Relaxed crystal structures

Ba(N3)Cl (P21/m), relaxed in HSE06:
{"group": "P2_1/m", "cell": {"a": 5.605, "b": 4.53, "c": 7.915, "beta": 101.29}, "sites": [["Ba", "2e", 0.1852, 0.25, 0.264], ["N", "2e", 0.1396, 0.25, 0.8802], ["N", "2e", 0.3437, 0.25, 0.8649], ["N", "2e", 0.5457, 0.25, 0.8517], ["Cl", "2e", 0.7391, 0.25, 0.4494]]}

Li3OCl (Pm-3m), relaxed in HSE06:
{"group": "Pm-3m", "cell": {"a": 3.848}, "sites": [["O", "1a", 0, 0, 0], ["Cl", "1b", 0.5, 0.5, 0.5], ["Li", "3d", 0.5, 0, 0]]}

KClO3 (P21/m), relaxed in HSE06:
{"group": "P2_1/m", "cell": {"a": 4.696, "b": 5.667, "c": 7.181, "beta": 108.34}, "sites": [["K", "2e", 0.3466, 0.25, 0.7068], ["Cl", "2e", 0.1306, 0.25, 0.1812], ["O", "2e", 0.3973, 0.25, 0.1139], ["O", "4f", 0.1558, 0.0405, 0.3084]]}

CsClO3 (R3m), relaxed in HSE06:
{"group": "R3m", "cell": {"a": 6.464, "c": 8.678}, "sites": [["Cs", "3a", 0, 0, 0], ["Cl", "3a", 0, 0, 0.4681], ["O", "9b", 0.1226, 0.2452, 0.404]]}

ThClF3 (P-6m2), relaxed in HSE06:
{"group": "P-6m2", "cell": {"a": 5.304, "c": 3.613}, "sites": [["Th", "1a", 0, 0, 0], ["Cl", "1e", "2/3", "1/3", 0], ["F", "3k", 0.1585, 0.8415, 0.5]]}

ThClF3 (R-3m), relaxed in HSE06:
{"group": "R-3m", "cell": {"a": 7.326, "c": 5.777}, "sites": [["Th", "3a", 0, 0, 0], ["Cl", "3b", 0, 0, 0.5], ["F", "9d", 0.5, 0, 0.5]]}

ThClF3 (C2/m), relaxed in HSE06:
{"group": "C2/m", "cell": {"a": 14.43, "b": 3.821, "c": 7.82, "beta": 110.26}, "sites": [["Th", "4i", 0.0912, 0, 0.3067], ["Cl", "4i", 0.6881, 0, 0.6034], ["F", "4i", 0.6478, 0, 0.1984], ["F", "4i", 0.4949, 0, 0.2643], ["F", "2a", 0, 0, 0], ["F", "2c", 0, 0, 0.5]]}

ThClF3 (Cmcm), relaxed in HSE06:
{"group": "Cmcm", "cell": {"a": 3.938, "b": 15.655, "c": 5.373}, "sites": [["Th", "4c", 0, 0.1192, 0.25], ["Cl", "4c", 0, 0.778, 0.25], ["F", "8f", 0, 0.6074, 0.0245], ["F", "4a", 0, 0, 0]]}

HfClF3 (C2/m), relaxed in HSE06:
{"group": "C2/m", "cell": {"a": 16.961, "b": 3.273, "c": 7.433, "beta": 115.26}, "sites": [["Hf", "4i", 0.0644, 0, 0.3111], ["Cl", "4i", 0.6581, 0, 0.5937], ["F", "4i", 0.619, 0, 0.2135], ["F", "4i", 0.4818, 0, 0.2401], ["F", "2a", 0, 0, 0], ["F", "2c", 0, 0, 0.5]]}

CClF3 (Cmc21), relaxed in HSE06:
{"group": "Cmc2_1", "cell": {"a": 8.341, "b": 5.764, "c": 9.747}, "sites": [["C", "4a", 0, 0.1734, 0.963], ["Cl", "4a", 0, 0.3213, 0.1203], ["F", "4a", 0, -0.0529, -0.0163], ["F", "8b", 0.1286, 0.229, 0.891]]}
